Relaxed point defects in TiIrPt2 (P4/mmm)

Each is one defect in a periodic cell, named by the atoms that it adds and removes. Nearby atoms may have rearranged, and its site needn't be the most stable one. Unless it was free, the lattice is the bulk crystal's, which may come from another functional.

One Ti vacancy (Ir12Pt24Ti11), relaxed in r2SCAN:
47
Lattice="-3.8601 -7.7201 -3.9545 3.8601 -7.7201 3.9545 -7.7201 3.8601 3.9545" pbc="T T T"
Pt -3.86 -5.797 -1.991
Pt -1.93 -3.86 -1.977
Ti -0.002 -11.609 -0.002
Ir -1.93 -9.649 -0.002
Ti -7.731 -7.702 -0.002
Ti -3.861 -7.718 -0.029
Ti 0 -7.72 0
Ir -5.796 -5.797 -0.003
Ir -1.931 -5.793 -0.001
Ti -7.742 -3.858 -0.001
Ti -3.818 -3.841 -0.019
Ti 0.002 -3.831 0.002
Ir -5.79 -1.93 0
Ir -1.942 -1.943 0
Pt -5.795 -11.579 1.991
Pt -1.925 -11.579 1.982
Pt -7.719 -9.655 1.988
Pt -3.86 -9.654 1.968
Pt -0.002 -9.642 1.972
Pt -5.792 -7.719 1.969
Pt -1.936 -7.719 1.978
Pt 1.939 -7.719 1.993
Pt -7.718 -5.784 1.981
Pt -3.86 -5.79 1.977
Pt -0.002 -5.796 1.973
Pt -9.659 -3.861 1.961
Pt -5.784 -3.861 1.977
Pt -1.928 -3.861 1.986
Pt 1.93 -3.86 1.977
Pt -7.718 -1.938 1.983
Pt -3.86 -1.926 1.986
Pt -0.001 -1.925 1.966
Pt -5.795 -0.001 1.972
Pt -1.925 -0.001 1.964
Pt -3.86 1.93 1.977
Ir -5.779 -9.637 3.954
Ti -3.902 -7.739 3.974
Ti 0.022 -7.722 3.955
Ir -5.789 -5.788 3.956
Ir -1.924 -5.783 3.957
Ir 1.917 -5.776 3.954
Ti -3.859 -3.862 3.983
Ti 0.011 -3.879 3.956
Ir -5.79 -1.931 3.956
Ir -1.93 -1.93 3.954
Ir -5.777 1.915 3.955
Pt -3.86 -5.783 5.946

One Ir vacancy (Ir11Pt24Ti12), relaxed in r2SCAN:
47
Lattice="-3.8601 -7.7201 -3.9545 3.8601 -7.7201 3.9545 -7.7201 3.8601 3.9545" pbc="T T T"
Pt -3.851 -9.637 -1.97
Pt -5.78 -7.71 -1.965
Pt -3.842 -5.79 -1.991
Ir -1.904 -13.513 0.002
Ir -5.788 -9.653 0.022
Ir -1.898 -9.681 0.001
Ti -3.86 -7.72 0
Ir -9.654 -5.759 0
Ir -5.822 -5.759 -0.001
Ir -1.932 -5.788 -0.022
Ti -3.863 -3.859 0.001
Ti -7.752 -3.828 0
Ir -1.919 -1.9 0.009
Pt -3.868 -13.499 1.975
Pt -5.789 -11.564 1.986
Pt -1.93 -11.58 1.977
Pt -7.697 -9.652 2
Pt -3.878 -9.651 1.991
Pt 0.008 -9.662 1.979
Pt -9.635 -7.724 1.98
Pt -5.788 -7.74 1.988
Pt -1.94 -7.73 1.965
Pt -7.72 -5.79 1.977
Pt -3.869 -5.803 1.97
Pt 0.002 -5.792 1.974
Pt -5.805 -3.856 1.975
Pt -1.93 -3.86 1.977
Pt -9.652 -3.84 1.966
Pt -7.744 -1.929 1.955
Pt -3.862 -1.928 1.98
Pt -9.651 -0.016 1.968
Pt -5.803 -0.001 1.978
Ir -1.941 -5.82 3.945
Ti -7.688 -11.552 3.953
Ir -1.956 -9.648 3.952
Ti -7.689 -7.752 3.954
Ti -3.892 -7.748 3.956
Ti 0 -7.72 3.954
Ir -5.787 -5.822 3.954
Ti -7.715 -3.862 3.954
Ti -3.867 -3.865 3.954
Ti 0.003 -3.861 3.954
Ir -5.79 -1.93 3.954
Ti -7.713 0.005 3.955
Ti -3.865 0.002 3.955
Pt -3.86 -5.79 5.932
Pt -5.777 -3.859 5.931

One Pt vacancy (Ir12Pt23Ti12), relaxed in r2SCAN:
47
Lattice="-3.8601 -7.7201 -3.9545 3.8601 -7.7201 3.9545 -7.7201 3.8601 3.9545" pbc="T T T"
Ti -3.869 -7.627 -3.886
Pt -1.937 -11.574 -1.973
Pt -3.861 -9.617 -1.979
Pt -5.76 -7.685 -1.976
Pt -1.964 -7.683 -1.981
Pt -7.7 -5.79 -1.979
Pt -1.96 -3.895 -1.979
Ti -3.856 -7.628 -0.065
Ti -3.851 -3.953 -0.068
Ir -1.919 -13.51 0.013
Ti -3.862 -11.563 -0.001
Ir -1.93 -9.65 0
Ir -5.794 -9.631 -0.007
Ir -9.643 -5.77 0.006
Ir -5.785 -5.789 -0.012
Ir -1.941 -5.791 -0.013
Ti -7.72 -3.86 0
Ti 0 -3.843 0.003
Ir -5.797 -1.95 -0.006
Ir -1.93 -1.93 0
Ti -0.004 -11.672 0.065
Pt -3.859 -9.63 1.947
Pt -5.772 -11.573 1.984
Pt -1.896 -11.617 1.981
Pt -7.72 -9.651 1.981
Pt 0.001 -9.683 1.979
Pt -5.79 -7.72 1.977
Pt -1.923 -7.727 1.973
Pt 1.923 -7.726 1.982
Pt -7.721 -5.81 2.008
Pt -3.86 -5.789 1.973
Pt 0 -5.79 1.977
Pt -5.808 -3.867 1.971
Pt -1.923 -3.855 1.973
Pt -3.867 -1.952 1.966
Pt -7.74 -1.931 1.979
Pt -5.79 0 1.977
Ir -5.795 -9.651 3.966
Ti -3.857 -7.715 3.958
Ti 0 -7.737 3.952
Ir -5.786 -5.81 3.962
Ir -1.928 -5.792 3.954
Ti -7.718 -3.877 3.956
Ti -3.86 -3.86 3.954
Ir -5.792 -1.928 3.955
Ti -3.863 -0.005 3.951
Pt -3.853 -5.768 5.943
